Relaxed crystal structures

GaNbO4 (Cmmm), relaxed in r2SCAN:
{"group": "Cmmm", "cell": {"a": 6.475, "b": 6.667, "c": 3.025}, "sites": [["Ga", "2a", 0, 0, 0], ["Nb", "2c", 0.5, 0, 0.5], ["O", "4h", 0.1957, 0, 0.5], ["O", "4i", 0, 0.3059, 0]]}
